Relaxed point defects in InAsZnSe (Pmn21)

Each is one defect in a periodic cell, named by the atoms that it adds and removes. Nearby atoms may have rearranged, and its site needn't be the most stable one. Unless it was free, the lattice is the bulk crystal's, which may come from another functional.

One Se vacancy (As12In12Se11Zn12, charge +2), relaxed in r2SCAN:
47
Lattice="0 8.346 -5.8656 0 8.346 5.8656 12.5637 0 0" pbc="T T T"
As 2.095 9.486 -4.372
As 10.481 9.488 -4.363
As 6.287 9.564 -4.362
Zn 2.635 11.504 -3.265
Zn 9.934 11.512 -3.266
In 6.278 7.341 -3.011
In 2.151 7.331 -2.896
In 10.408 7.33 -2.893
Zn 6.284 11.517 -2.928
Se 0.004 3.22 -1.551
Se 4.184 3.23 -1.545
Se 8.385 3.228 -1.545
As 12.562 7.077 -1.456
Se 4.248 11.59 -1.494
Se 8.321 11.59 -1.495
As 4.239 7.15 -1.415
As 8.318 7.151 -1.417
In 0.003 1.044 -0.047
In 4.215 1.016 -0.044
In 8.365 1.016 -0.04
Zn -0.001 5.122 -0.001
Zn 4.207 5.176 -0.023
Zn 8.34 5.176 -0.027
In 4.231 9.334 -0.028
In 8.342 9.335 -0.03
Zn 4.204 13.561 0.023
Zn 8.356 13.562 0.023
In 0.006 8.97 0.255
Zn 12.561 13.98 0.342
Se 6.277 5.1 1.386
Se 2.103 5.153 1.376
Se 10.452 5.157 1.368
Se 6.281 13.449 1.404
Se 2.109 13.458 1.424
Se 10.453 13.459 1.426
As 2.144 9.551 1.519
As 6.286 9.552 1.529
As 10.428 9.553 1.517
In 6.284 7.32 2.869
In 2.163 7.336 2.955
In 10.403 7.337 2.951
Zn 2.095 11.503 2.967
Zn 6.285 11.514 2.952
Zn 10.477 11.503 2.968
As 0 7.175 4.401
As 4.236 7.15 4.459
As 8.332 7.152 4.459

One Se vacancy (As12In12Se11Zn12, charge -2), relaxed in r2SCAN:
47
Lattice="0 8.346 -5.8656 0 8.346 5.8656 12.5637 0 0" pbc="T T T"
As 2.107 9.438 -4.345
As 6.277 9.5 -4.327
As 10.525 9.711 -4.165
In 2.059 7.164 -2.992
In 6.261 7.318 -2.852
In 10.559 7.366 -2.908
Zn 6.221 11.486 -2.92
Zn 1.958 11.153 -2.598
Zn 10.559 11.766 -2.629
Se 0.031 3.245 -1.533
Se 4.227 3.213 -1.495
Se 8.441 3.218 -1.536
Se 4.202 11.512 -1.468
Se 8.247 11.63 -1.514
As 4.137 7.116 -1.354
As 8.407 7.214 -1.4
As 0.057 7.261 -1.326
Zn 11.651 13.097 -0.868
In 0.369 9.94 -0.627
In 4.194 0.965 -0.023
In 12.53 1.008 0.017
Zn 0.024 5.21 0.023
Zn 8.38 5.211 -0.028
In 8.466 9.434 0.026
Zn 8.355 13.605 -0.003
In 8.459 1.058 0.097
Zn 4.12 5.143 0.097
In 4.19 9.317 0.095
Zn 4.164 13.498 0.063
As 10.757 9.67 1.24
Se 6.284 5.115 1.422
Se 10.441 5.17 1.38
Se 2.086 13.367 1.351
Se 6.286 13.486 1.428
Se 10.419 13.517 1.393
As 2.029 9.479 1.516
Se 2.027 4.917 1.57
As 6.343 9.512 1.552
In 10.6 7.501 2.751
Zn 10.535 11.495 2.84
In 2.023 7.26 2.913
Zn 2.163 11.468 2.901
In 6.329 7.325 2.992
Zn 6.326 11.496 2.955
As 4.174 7.105 4.435
As 8.507 7.259 4.424
As 12.508 7.086 4.491

One Se vacancy (As12In12Se11Zn12, charge +1, atomic moments summing to 0.5 μB), relaxed in r2SCAN:
47
Lattice="0 8.346 -5.8656 0 8.346 5.8656 12.5637 0 0" pbc="T T T"
As 2.094 9.453 -4.358
As 6.284 9.539 -4.354
As 10.478 9.457 -4.351
Zn 2.575 11.467 -3.211
Zn 10.007 11.474 -3.204
In 6.273 7.332 -2.962
In 2.091 7.291 -2.865
In 10.464 7.291 -2.863
Zn 6.28 11.496 -2.918
Se 0.002 3.23 -1.548
Se 4.18 3.218 -1.533
Se 8.389 3.215 -1.532
Se 4.243 11.571 -1.481
Se 8.325 11.572 -1.487
As 4.212 7.157 -1.397
As 8.338 7.159 -1.402
As 12.56 7.168 -1.353
In 0.015 9.579 -0.221
In 4.206 0.993 -0.037
In 8.367 0.992 -0.033
In 0.002 1.052 -0.039
Zn 4.199 5.174 -0.014
Zn 8.35 5.176 -0.019
Zn 12.562 5.153 -0.004
In 4.187 9.33 0.041
In 8.388 9.333 0.034
Zn 4.204 13.565 0.017
Zn 8.358 13.563 0.016
Zn 12.562 13.922 0.343
Se 2.095 5.118 1.395
Se 6.277 5.09 1.4
Se 10.461 5.12 1.391
Se 2.119 13.44 1.43
Se 6.282 13.448 1.416
Se 10.444 13.441 1.432
As 2.043 9.533 1.478
As 6.288 9.531 1.539
As 10.535 9.535 1.467
In 2.106 7.347 2.904
In 6.285 7.31 2.903
In 10.459 7.351 2.898
Zn 2.105 11.45 2.943
Zn 10.466 11.446 2.94
Zn 6.285 11.488 2.964
As 4.192 7.146 4.432
As 8.377 7.146 4.432
As -0.001 7.162 4.429

One Se vacancy (As12In12Se11Zn12, charge -1, atomic moments summing to 0.6 μB), relaxed in r2SCAN:
47
Lattice="0 8.346 -5.8656 0 8.346 5.8656 12.5637 0 0" pbc="T T T"
As 2.094 9.431 -4.349
As 6.29 9.523 -4.33
As 10.529 9.653 -4.192
Zn 2.566 11.451 -3.19
In 2.062 7.191 -2.928
In 6.306 7.329 -2.89
In 10.557 7.316 -2.95
Zn 6.332 11.495 -2.913
Zn 10.653 11.639 -2.619
Se 0.003 3.219 -1.536
Se 4.205 3.225 -1.495
Se 8.392 3.231 -1.506
Se 4.265 11.578 -1.469
Se 8.358 11.591 -1.49
As 4.187 7.165 -1.398
As 8.428 7.173 -1.405
As 0.018 7.273 -1.32
Zn 11.841 12.952 -0.746
In 12.532 9.868 -0.368
In 4.205 0.973 -0.022
In 12.519 0.976 -0.009
Zn 4.219 5.204 0.02
Zn 8.4 5.201 0.019
Zn 12.506 5.196 -0.038
In 8.388 9.371 0.035
Zn 8.32 13.568 0.03
In 8.449 1.056 0.082
In 4.122 9.333 0.065
Zn 4.121 13.576 0.093
Se 2.087 5.11 1.397
Se 6.309 5.124 1.435
Se 10.475 5.1 1.441
As 10.552 9.569 1.448
Se 2.036 13.417 1.361
Se 10.416 13.446 1.38
Se 6.253 13.474 1.436
As 6.266 9.523 1.538
As 1.961 9.559 1.477
In 2.013 7.361 2.918
In 10.546 7.382 2.868
Zn 2.137 11.517 2.91
Zn 10.463 11.493 2.917
In 6.32 7.344 2.981
Zn 6.293 11.492 2.961
As 4.165 7.136 4.422
As 12.533 7.005 4.509
As 8.448 7.214 4.48

One Se vacancy (As12In12Se11Zn12, charge -3, atomic moments summing to 0.5 μB), relaxed in r2SCAN:
47
Lattice="0 8.346 -5.8656 0 8.346 5.8656 12.5637 0 0" pbc="T T T"
As 2.091 9.513 -4.301
As 6.29 9.506 -4.331
As 10.54 9.652 -4.2
In 2.056 7.207 -2.983
In 10.576 7.305 -2.944
Zn 6.26 11.484 -2.912
In 6.286 7.335 -2.836
Zn 1.951 11.321 -2.569
Zn 10.605 11.585 -2.553
Se 4.205 3.208 -1.499
Se 8.414 3.229 -1.524
Se 0.021 3.283 -1.534
Se 4.242 11.542 -1.476
Se 8.278 11.604 -1.486
As 4.149 7.155 -1.361
As 8.438 7.196 -1.388
As 0.047 7.272 -1.327
Zn 11.868 12.994 -0.937
In 0.171 10.045 -0.829
In 4.166 0.976 0.017
In 12.558 1.007 -0.035
Zn 0.009 5.228 0.022
Zn 8.43 5.208 0.017
Zn 8.366 13.577 0.031
In 8.466 1.047 0.081
Zn 4.124 5.169 0.065
In 4.137 9.354 0.1
In 8.479 9.405 0.07
Zn 4.163 13.525 0.05
As 10.749 9.593 1.313
Se 6.291 5.114 1.416
As 1.917 9.526 1.423
Se 2.1 13.404 1.361
Se 6.284 13.494 1.446
Se 10.462 13.462 1.356
Se 2.06 4.985 1.528
Se 10.469 5.101 1.452
As 6.314 9.509 1.546
In 10.578 7.444 2.833
In 2.002 7.33 2.877
Zn 2.129 11.465 2.878
Zn 10.512 11.458 2.853
In 6.309 7.326 2.993
Zn 6.299 11.49 2.959
As 4.149 7.14 4.429
As 12.543 7.03 4.509
As 8.465 7.22 4.455

One As vacancy (As11In12Se12Zn12, charge +3), relaxed in r2SCAN:
47
Lattice="0 8.346 -5.8656 0 8.346 5.8656 12.5637 0 0" pbc="T T T"
As 6.282 9.513 -4.364
As 2.203 9.519 -4.33
As 10.361 9.519 -4.329
In 6.278 7.312 -2.963
Zn 6.283 11.492 -2.973
In 2.108 7.314 -2.926
In 10.447 7.314 -2.926
Zn 2.166 11.498 -2.891
Zn 10.397 11.498 -2.891
Se 0.001 3.284 -1.571
Se 4.219 3.262 -1.553
Se 8.349 3.263 -1.555
Se 0 11.582 -1.587
As 12.56 7.164 -1.457
Se 4.225 11.577 -1.545
Se 8.339 11.578 -1.544
As 4.196 7.158 -1.415
As 8.359 7.156 -1.417
In 4.241 1.07 -0.083
In 8.324 1.073 -0.083
In 0.002 9.329 -0.07
In 4.231 9.377 -0.05
In 8.33 9.375 -0.052
Zn 4.22 5.187 -0.013
Zn 8.338 5.187 -0.012
Zn 12.56 5.248 -0.021
Zn 4.216 13.46 0.007
Zn 8.353 13.464 0.004
In 0 1.534 0.352
Zn 0.001 12.985 0.357
Se 2.081 5.072 1.381
Se 6.28 5.104 1.397
Se 10.479 5.071 1.379
Se 2.114 13.449 1.407
Se 10.45 13.45 1.406
Se 6.284 13.46 1.38
As 6.281 9.52 1.536
As 2.075 9.604 1.477
As 10.487 9.602 1.473
In 2.517 7.34 2.579
In 10.043 7.342 2.579
In 6.28 7.298 2.918
Zn 6.285 11.515 2.898
Zn 2.154 11.514 2.99
Zn 10.416 11.51 2.986
As 4.175 7.136 4.505
As 8.385 7.139 4.504

One As vacancy (As11In12Se12Zn12, charge -3), loosely relaxed in r2SCAN:
47
Lattice="0 8.346 -5.8656 0 8.346 5.8656 12.5637 0 0" pbc="T T T"
As 1.946 9.504 -4.488
As 10.613 9.496 -4.485
As 6.284 9.57 -4.32
In 2.052 7.333 -3.026
In 10.507 7.32 -3.028
Zn 2.069 11.451 -3.038
Zn 10.526 11.451 -3.042
In 6.278 7.354 -2.908
Zn 6.286 11.517 -2.864
Se 4.161 3.233 -1.552
Se 0.002 3.399 -1.589
Se 0.014 11.484 -1.567
Se 8.396 3.237 -1.54
Se 4.153 11.565 -1.515
Se 8.423 11.558 -1.517
As 4.139 7.174 -1.428
As 8.419 7.174 -1.429
As 12.561 7.193 -1.407
Zn 12.555 13.888 -0.886
In 4.162 1.006 0.029
In 8.402 1.005 0.027
Zn 4.119 5.183 0.001
Zn 8.44 5.193 0.011
Zn 4.189 13.579 0.023
Zn 8.359 13.569 0.022
Zn -0.001 5.236 0.058
In -0.001 9.348 0.102
In 4.084 9.349 0.061
In 8.493 9.343 0.067
Se 2.017 13.518 1.25
Se 10.529 13.495 1.259
Se 6.282 5.114 1.386
Se 2.087 5.174 1.453
Se 10.48 5.173 1.455
As 6.287 9.544 1.471
Se 6.271 13.455 1.454
As 2.06 9.372 1.709
As 10.513 9.356 1.731
Zn 10.533 11.541 2.819
Zn 2.027 11.551 2.8
In 6.272 7.351 2.894
Zn 6.281 11.478 2.974
In 1.736 7.216 3.559
In 10.824 7.193 3.59
As 4.234 7.18 4.455
As 8.313 7.178 4.458
In 0.002 9.164 5.277

One As vacancy (As11In12Se12Zn12, charge +1), relaxed in r2SCAN:
47
Lattice="0 8.346 -5.8656 0 8.346 5.8656 12.5637 0 0" pbc="T T T"
As 1.943 9.496 -4.533
As 10.622 9.494 -4.525
As 6.282 9.537 -4.328
Zn 2.058 11.47 -3.055
In 6.28 7.314 -2.955
In 2.07 7.411 -2.975
In 10.495 7.4 -2.975
Zn 10.482 11.466 -3.046
Zn 6.279 11.512 -2.928
Se 4.141 11.533 -1.598
Se 8.41 11.531 -1.585
Se 12.555 11.541 -1.58
Se 0.009 3.237 -1.52
Se 4.183 3.272 -1.497
Se 8.39 3.267 -1.5
As 0.001 7.123 -1.425
As 4.164 7.176 -1.439
As 8.399 7.17 -1.442
Zn 4.197 13.472 -0.059
Zn 8.371 13.476 -0.059
In 4.183 1.045 0.031
In 8.384 1.047 0.036
Zn 0.002 5.175 0.047
Zn 4.165 5.244 0.036
Zn 8.404 5.237 0.032
In 8.356 9.348 -0.01
In 12.559 9.305 -0.026
In 4.194 9.356 -0.008
Zn 0.004 13.012 0.319
Se 6.286 5.135 1.408
Se 6.282 13.448 1.365
Se 2.112 13.489 1.389
Se 10.457 13.481 1.388
Se 2.047 5.227 1.49
Se 10.511 5.219 1.487
As 2.071 9.615 1.519
As 6.278 9.573 1.541
As 10.483 9.601 1.518
In 6.284 7.344 2.907
In 2.047 7.483 3.018
In 10.504 7.469 3.007
Zn 6.286 11.55 2.977
Zn 2.096 11.562 2.991
Zn 10.482 11.552 2.99
As 4.176 7.174 4.493
As 8.388 7.178 4.495
In 0 8.998 5.35

One As vacancy (As11In12Se12Zn12, charge -1), relaxed in r2SCAN:
47
Lattice="0 8.346 -5.8656 0 8.346 5.8656 12.5637 0 0" pbc="T T T"
As 1.876 9.442 -4.554
As 6.203 9.526 -4.409
As 10.398 9.648 -4.286
Zn 2.095 11.415 -3.1
In 6.276 7.345 -2.967
In 2.052 7.373 -2.971
In 10.487 7.443 -2.911
Zn 6.272 11.482 -2.95
Zn 10.397 11.646 -2.935
Se 4.222 3.21 -1.577
Se 12.553 3.332 -1.58
Se 4.145 11.503 -1.59
Se 0.017 11.603 -1.597
Se 8.423 3.271 -1.525
Se 8.345 11.56 -1.486
As 8.373 7.142 -1.418
As 0.004 7.178 -1.384
As 4.172 7.167 -1.446
In 12.23 0.943 -0.274
In 4.089 0.941 -0.075
Zn 4.223 13.537 -0.125
Zn 8.345 13.629 -0.098
In 8.353 1.002 -0.008
Zn 4.23 5.166 -0.047
Zn 12.525 5.182 0.049
In 4.169 9.33 0.041
In 8.431 9.311 0.049
In 0.053 9.396 0.004
Zn 8.485 5.205 0.077
Zn 0.033 13.091 0.278
Se 2.138 5.021 1.279
Se 6.314 5.113 1.393
Se 2.141 13.458 1.385
Se 6.282 13.479 1.352
Se 10.481 13.572 1.355
Se 10.526 5.301 1.531
As 6.306 9.526 1.528
As 2.093 9.428 1.605
As 10.548 9.545 1.567
Zn 2.096 11.461 2.919
Zn 6.34 11.518 2.923
Zn 10.494 11.573 2.883
In 1.597 7.085 2.984
In 6.313 7.313 2.96
In 11.176 7.652 3.385
As 4.037 7.126 4.313
As 8.58 7.228 4.351

One As vacancy (As11In12Se12Zn12, charge -2, atomic moments summing to 0.6 μB), loosely relaxed in r2SCAN:
47
Lattice="0 8.346 -5.8656 0 8.346 5.8656 12.5637 0 0" pbc="T T T"
As 1.943 9.455 -4.513
As 6.257 9.563 -4.352
As 10.552 9.568 -4.435
In 2.057 7.321 -3.003
In 10.509 7.374 -3.017
Zn 2.046 11.4 -3.041
Zn 10.473 11.536 -3.011
In 6.278 7.354 -2.932
Zn 6.229 11.505 -2.881
Se 8.425 3.283 -1.565
Se 12.534 3.377 -1.579
Se 0.001 11.503 -1.568
Se 4.174 3.214 -1.548
Se 4.111 11.489 -1.495
Se 8.375 11.6 -1.541
As 4.148 7.159 -1.429
As 8.41 7.168 -1.443
As 12.558 7.182 -1.408
In 12.451 0.848 -0.476
Zn 0.328 13.705 -0.493
In 4.149 0.964 -0.014
In 8.385 1.052 0.007
Zn 4.127 5.174 -0.006
Zn 8.435 5.209 0.03
In 8.4 9.37 -0.01
Zn 4.258 13.528 -0.01
Zn 8.421 13.609 -0.022
Zn 12.549 5.226 0.06
In 4.052 9.276 0.134
In 12.559 9.35 0.072
Se 10.648 13.603 1.178
Se 2.134 13.431 1.343
Se 2.075 5.112 1.443
Se 6.264 5.107 1.387
Se 6.333 13.464 1.419
Se 10.488 5.238 1.477
As 6.267 9.538 1.501
As 10.447 9.536 1.577
As 1.983 9.272 1.784
Zn 10.547 11.642 2.77
In 6.29 7.331 2.915
Zn 2.03 11.446 2.891
Zn 6.303 11.499 2.964
In 10.854 7.495 3.353
In 1.628 6.988 3.535
As 4.174 7.127 4.42
As 8.409 7.225 4.426

One As vacancy (As11In12Se12Zn12, charge -4, atomic moments summing to 0.5 μB), relaxed in r2SCAN:
47
Lattice="0 8.346 -5.8656 0 8.346 5.8656 12.5637 0 0" pbc="T T T"
As 1.973 9.522 -4.415
As 10.598 9.521 -4.42
As 6.284 9.55 -4.354
In 2.067 7.332 -2.993
In 10.498 7.331 -2.996
Zn 2.071 11.483 -2.993
Zn 10.519 11.485 -2.997
In 6.278 7.356 -2.914
Zn 6.284 11.523 -2.92
Se 12.561 3.292 -1.563
Se 4.176 3.208 -1.549
Se 8.38 3.209 -1.548
Se 0.011 11.596 -1.535
Se 4.184 11.593 -1.527
Se 8.388 11.589 -1.531
As -0.001 7.187 -1.395
As 4.159 7.177 -1.411
As 8.4 7.182 -1.415
Zn 12.548 14.014 -0.637
In 0.01 0.645 -0.447
In 4.135 0.966 0.016
In 8.433 0.973 0.019
Zn 4.127 5.166 -0.012
Zn 8.42 5.172 -0.014
Zn 12.562 5.176 0.005
In 0 9.409 0.047
Zn 4.189 13.619 0.001
Zn 8.375 13.619 -0.004
In 4.098 9.377 0.05
In 8.475 9.377 0.053
Se 2.082 13.496 1.331
Se 10.48 13.49 1.334
Se 2.093 5.126 1.399
Se 6.277 5.133 1.374
Se 10.463 5.125 1.391
Se 6.281 13.468 1.428
As 6.284 9.522 1.482
As 2.061 9.399 1.649
As 10.508 9.395 1.662
Zn 2.024 11.52 2.837
Zn 10.531 11.52 2.843
Zn 6.278 11.467 2.949
In 6.273 7.35 2.98
In 1.549 7.203 3.434
In 11.004 7.185 3.444
As 4.109 7.18 4.379
As 8.44 7.19 4.383

One Zn vacancy (As12In12Se12Zn11, charge -2), relaxed in r2SCAN:
47
Lattice="0 8.346 -5.8656 0 8.346 5.8656 12.5637 0 0" pbc="T T T"
As 6.283 9.544 -4.352
As 2.064 9.543 -4.343
As 10.501 9.546 -4.342
Zn 2.107 11.576 -2.98
Zn 10.455 11.578 -2.979
In 1.972 7.343 -2.904
In 6.278 7.34 -2.926
In 10.579 7.346 -2.905
Zn 6.281 11.52 -2.93
Se 0.001 11.582 -1.553
Se 4.173 3.237 -1.548
Se 8.392 3.238 -1.546
Se 0.002 3.346 -1.503
Se 4.195 11.58 -1.524
Se 8.365 11.582 -1.525
As 4.16 7.156 -1.436
As 8.393 7.156 -1.434
As 12.556 6.926 -1.284
In 0 1.12 -0.1
In 0 9.272 -0.121
In 4.163 1.043 0.002
In 8.404 1.043 0.003
Zn 4.144 5.196 0.042
Zn 8.403 5.195 0.049
In 4.167 9.347 -0.005
In 8.394 9.35 -0.006
Zn 4.177 13.546 0.006
Zn 8.384 13.546 0.007
Zn 12.562 13.539 -0.023
Se 2.103 5.123 1.37
Se 6.274 5.129 1.396
Se 10.451 5.125 1.371
Se 2.09 13.465 1.394
Se 6.28 13.462 1.41
Se 10.472 13.465 1.394
As 2.061 9.524 1.503
As 6.281 9.522 1.516
As 10.5 9.525 1.501
In 2.088 7.266 2.867
In 6.279 7.324 2.947
In 10.471 7.27 2.865
Zn 1.988 11.49 2.939
Zn 10.574 11.485 2.946
Zn 6.282 11.489 2.953
As 12.561 7.187 4.441
As 4.168 7.182 4.46
As 8.391 7.183 4.46

One In vacancy (As12In11Se12Zn12, charge -3), loosely relaxed in r2SCAN:
47
Lattice="0 8.346 -5.8656 0 8.346 5.8656 12.5637 0 0" pbc="T T T"
As 1.707 9.496 -4.571
As 10.862 9.506 -4.572
As 6.285 9.523 -4.4
In 2.049 7.444 -3.023
In 10.513 7.449 -3.029
Zn 2.084 11.325 -3.028
Zn 10.491 11.336 -3.03
In 6.281 7.349 -2.939
Zn 6.287 11.467 -2.944
Se -0.001 3.165 -1.486
Se 4.171 3.219 -1.533
Se 8.391 3.222 -1.527
Se 0.004 11.592 -1.535
Se 4.186 11.557 -1.546
Se 8.386 11.559 -1.548
As 4.152 7.172 -1.445
As 8.411 7.174 -1.446
As 12.562 7.165 -1.407
Zn 0.003 5.127 -0.074
Zn 0.001 13.649 -0.132
Zn 4.145 5.189 -0.014
Zn 8.415 5.193 -0.01
In 0.001 9.384 -0.012
In 4.16 9.355 0.004
In 8.412 9.357 0.004
Zn 4.159 13.54 -0.006
Zn 8.406 13.543 -0.007
In 4.02 1.02 0.11
In 8.549 1.018 0.109
Se 2.085 5.099 1.414
Se 6.28 5.127 1.391
Se 10.48 5.102 1.414
Se 2.089 13.471 1.396
Se 6.283 13.452 1.403
Se 10.476 13.472 1.398
As 6.285 9.525 1.514
As 2.086 9.516 1.556
As 10.482 9.525 1.56
In 1.955 7.287 3.015
In 6.28 7.332 2.971
In 10.612 7.291 3.015
Zn 1.977 11.538 2.956
Zn 6.283 11.491 2.968
Zn 10.575 11.544 2.968
As 4.161 7.184 4.461
As 8.401 7.186 4.457
As 0.002 7.473 4.692

One In vacancy (As12In11Se12Zn12, charge -2, atomic moments summing to 0.6 μB), relaxed in r2SCAN:
47
Lattice="0 8.346 -5.8656 0 8.346 5.8656 12.5637 0 0" pbc="T T T"
As 1.817 9.492 -4.474
As 10.813 9.53 -4.5
As 6.282 9.522 -4.421
In 2.023 7.344 -2.996
In 6.284 7.342 -2.961
In 10.504 7.421 -3.016
Zn 2.02 11.443 -3.004
Zn 10.474 11.382 -2.991
Zn 6.28 11.473 -2.972
Se 4.162 11.556 -1.586
Se 8.362 11.573 -1.55
Se 0.001 3.136 -1.459
Se 4.163 3.218 -1.547
Se 8.405 3.233 -1.526
Se 12.547 11.596 -1.528
As 12.54 7.149 -1.385
As 4.159 7.167 -1.45
As 8.401 7.161 -1.44
Zn 12.551 5.103 -0.065
Zn -0.001 13.656 -0.127
In 4.052 1.003 0.005
Zn 4.16 5.176 -0.018
Zn 8.43 5.192 0.015
In 0.002 9.378 -0.004
In 4.158 9.363 -0.007
In 8.41 9.36 -0.007
Zn 4.165 13.531 -0.015
Zn 8.403 13.549 -0.005
In 8.551 1.027 0.055
Se 2.085 5.11 1.389
Se 6.285 5.133 1.388
Se 10.49 5.115 1.436
Se 2.09 13.443 1.38
Se 6.28 13.443 1.397
Se 10.474 13.475 1.391
As 6.285 9.533 1.51
As 2.091 9.514 1.557
As 10.479 9.539 1.561
In 1.944 7.288 3.002
In 6.297 7.338 2.955
In 10.635 7.326 3.023
Zn 1.958 11.519 2.969
Zn 6.29 11.491 2.972
Zn 10.598 11.552 2.976
As 4.16 7.155 4.426
As 8.422 7.187 4.449
As 0.031 7.476 4.709

One interstitial Se atom (As12In12Se13Zn12, charge -2), loosely relaxed in r2SCAN:
49
Lattice="0 8.346 -5.8656 0 8.346 5.8656 12.5637 0 0" pbc="T T T"
As 2.086 9.734 -4.495
As 6.311 9.526 -4.346
As 10.431 9.537 -4.339
In 2.085 7.51 -3.211
Zn 6.247 11.679 -3.195
Zn 10.332 11.571 -2.981
In 6.326 7.333 -2.885
In 10.423 7.34 -2.903
Zn 2.086 11.546 -2.871
Se 8.389 3.155 -1.554
Se 0.039 3.26 -1.612
Se 4.153 3.26 -1.603
As 0.098 7.272 -1.592
As 4.075 7.279 -1.597
Se 4.238 11.613 -1.564
Se 12.515 11.601 -1.543
As 8.386 7.04 -1.299
Se 8.451 11.144 -1.021
Zn 0.31 5.319 -0.231
Zn 3.827 5.325 -0.235
In 8.377 0.903 -0.057
In 4.255 9.375 -0.051
In 4.246 1.076 -0.036
In 12.493 1.084 -0.041
In 12.521 9.369 -0.045
Zn 8.387 13.323 -0.004
Zn 4.184 13.51 0.042
Zn 8.525 5.042 0.087
Zn 0.011 13.505 0.052
In 8.404 9.072 0.385
Se 5.729 5.318 1.111
Se 11.001 5.216 1.167
Se 2.074 5.16 1.44
As 2.106 9.517 1.437
Se 2.1 13.45 1.417
Se 6.283 13.471 1.431
Se 10.479 13.465 1.439
As 6.194 9.419 1.685
As 10.6 9.378 1.706
Se 8.333 4.465 2.376
In 6.176 7.13 2.941
In 10.551 7.087 2.949
In 2.084 7.365 2.932
Zn 2.1 11.445 2.883
Zn 6.293 11.504 2.924
Zn 10.469 11.481 2.911
As 8.362 7.016 4.434
As 0.041 7.154 4.542
As 4.128 7.161 4.538

One interstitial Se atom (As12In12Se13Zn12, charge -1, atomic moments summing to 0.7 μB), relaxed in r2SCAN:
49
Lattice="0 8.346 -5.8656 0 8.346 5.8656 12.5637 0 0" pbc="T T T"
As 2.082 9.661 -4.491
As 6.245 9.466 -4.415
As 10.438 9.533 -4.347
Zn 5.951 11.602 -3.309
In 2.05 7.464 -3.148
Zn 10.536 11.578 -3.044
In 6.318 7.308 -2.921
In 10.453 7.378 -2.855
Zn 2.128 11.508 -2.919
Se 0.016 3.248 -1.601
Se 4.171 3.216 -1.614
As 4.09 7.245 -1.593
Se 0.082 11.607 -1.56
Se 4.203 11.572 -1.559
Se 8.373 3.22 -1.523
As 0.076 7.263 -1.491
As 8.371 6.998 -1.324
Se 9.136 11.366 -0.853
Zn 3.858 5.268 -0.267
Zn 0.143 5.265 -0.158
In 4.187 0.985 -0.098
In 8.368 0.974 -0.057
In 12.501 1.059 -0.049
In 4.194 9.335 -0.047
In 12.523 9.409 -0.017
Zn 0.037 13.504 0.046
Zn 4.19 13.518 -0.005
Zn 8.444 13.514 0.07
In 8.368 9.12 0.169
Zn 8.345 5.007 0.263
Se 5.839 5.309 1.075
Se 10.773 5.214 1.252
Se 2.056 5.119 1.378
Se 2.125 13.456 1.408
Se 6.293 13.451 1.381
As 2.087 9.524 1.47
Se 10.542 13.547 1.493
As 10.512 9.44 1.645
As 6.231 9.483 1.571
Se 8.129 4.173 2.698
In 6.234 7.21 2.896
In 2.067 7.327 2.879
Zn 2.099 11.469 2.894
Zn 6.311 11.508 2.918
Zn 10.458 11.518 2.918
In 10.549 7.215 2.98
As 4.143 7.114 4.425
As 8.367 7.094 4.43
As 0.058 7.143 4.52

One interstitial As atom (As13In12Se12Zn12, charge +1), relaxed in r2SCAN:
49
Lattice="0 8.346 -5.8656 0 8.346 5.8656 12.5637 0 0" pbc="T T T"
As 6.266 9.686 -4.416
As 10.448 9.443 -4.251
As 2.025 9.612 -4.316
In 6.074 7.459 -3.082
In 2.014 7.368 -3.005
In 10.439 7.207 -2.866
Zn 2.097 11.54 -2.867
Zn 6.302 11.601 -2.934
Zn 10.609 11.372 -2.804
Se 8.481 3.075 -1.664
Se 8.414 11.739 -1.606
Se 0.026 3.178 -1.548
Se 4.153 3.318 -1.546
As 4.091 7.278 -1.455
As 8.161 7.443 -1.513
Se 4.215 11.65 -1.536
As 12.56 7.105 -1.397
Se 0.073 11.543 -1.415
Zn 4.049 5.293 -0.108
In 8.406 0.96 0.015
In 12.52 0.99 0.017
In 4.102 1.16 0.027
Zn 9.178 4.517 0.046
Zn 0.253 5.12 -0.05
In 0.056 9.298 0.007
In 4.186 9.447 -0.008
In 8.338 9.606 -0.032
Zn 4.18 13.562 0.032
Zn 8.37 13.591 0.041
Zn 12.558 13.557 0.028
As 7.999 6.409 0.699
As 10.481 9.463 1.442
Se 10.458 13.427 1.407
Se 2.084 13.476 1.403
Se 6.274 13.531 1.414
Se 2.174 5.143 1.462
Se 5.927 5.34 1.504
As 2.116 9.53 1.543
As 6.255 9.661 1.54
Se 10.987 4.936 1.57
Zn 10.589 11.414 2.842
In 10.423 7.272 2.873
Zn 2.084 11.516 2.913
In 2.068 7.357 2.973
Zn 6.222 11.613 2.957
In 6.153 7.555 3.085
As 8.343 7.158 4.446
As 12.504 7.161 4.457
As 4.093 7.258 4.593

One interstitial As atom (As13In12Se12Zn12, charge +3), relaxed in r2SCAN:
49
Lattice="0 8.346 -5.8656 0 8.346 5.8656 12.5637 0 0" pbc="T T T"
As 6.268 9.581 -4.357
As 10.466 9.582 -4.423
As 2.106 9.588 -4.337
In 10.468 7.321 -3.17
In 2.243 7.338 -3.07
In 6.125 7.34 -3.078
Zn 2.128 11.538 -2.907
Zn 6.259 11.528 -2.925
Zn 10.47 11.367 -2.806
Se 0.005 3.212 -1.576
Se 8.373 3.216 -1.574
Se 4.181 3.227 -1.528
As 0.011 7.191 -1.455
As 8.357 7.188 -1.453
Se 0.014 11.629 -1.548
Se 4.198 11.61 -1.535
Se 8.36 11.627 -1.545
As 4.19 7.141 -1.362
In 4.191 9.405 -0.06
In 0.045 1.036 -0.013
In 4.18 1.016 -0.045
In 8.335 1.031 -0.025
Zn 0.089 5.111 -0.016
Zn 4.185 5.13 0.014
Zn 8.289 5.106 -0.005
As 10.462 7.321 -0.031
In 0.153 9.505 -0.006
In 8.222 9.507 -0.004
Zn 0.039 13.541 0.03
Zn 4.193 13.534 0.01
Zn 8.344 13.539 0.035
Se 2.107 5.107 1.393
Se 6.264 5.108 1.391
Se 10.475 5.062 1.433
Se 2.105 13.44 1.413
Se 6.276 13.434 1.418
Se 10.475 13.388 1.353
As 10.473 9.454 1.509
As 2.168 9.532 1.558
As 6.211 9.532 1.566
In 2.122 7.301 2.901
In 6.251 7.298 2.904
Zn 2.121 11.511 2.952
Zn 6.247 11.51 2.961
Zn 10.469 11.575 3
In 10.474 7.276 3.171
As 4.185 7.146 4.461
As 0.084 7.162 4.502
As 8.295 7.155 4.496
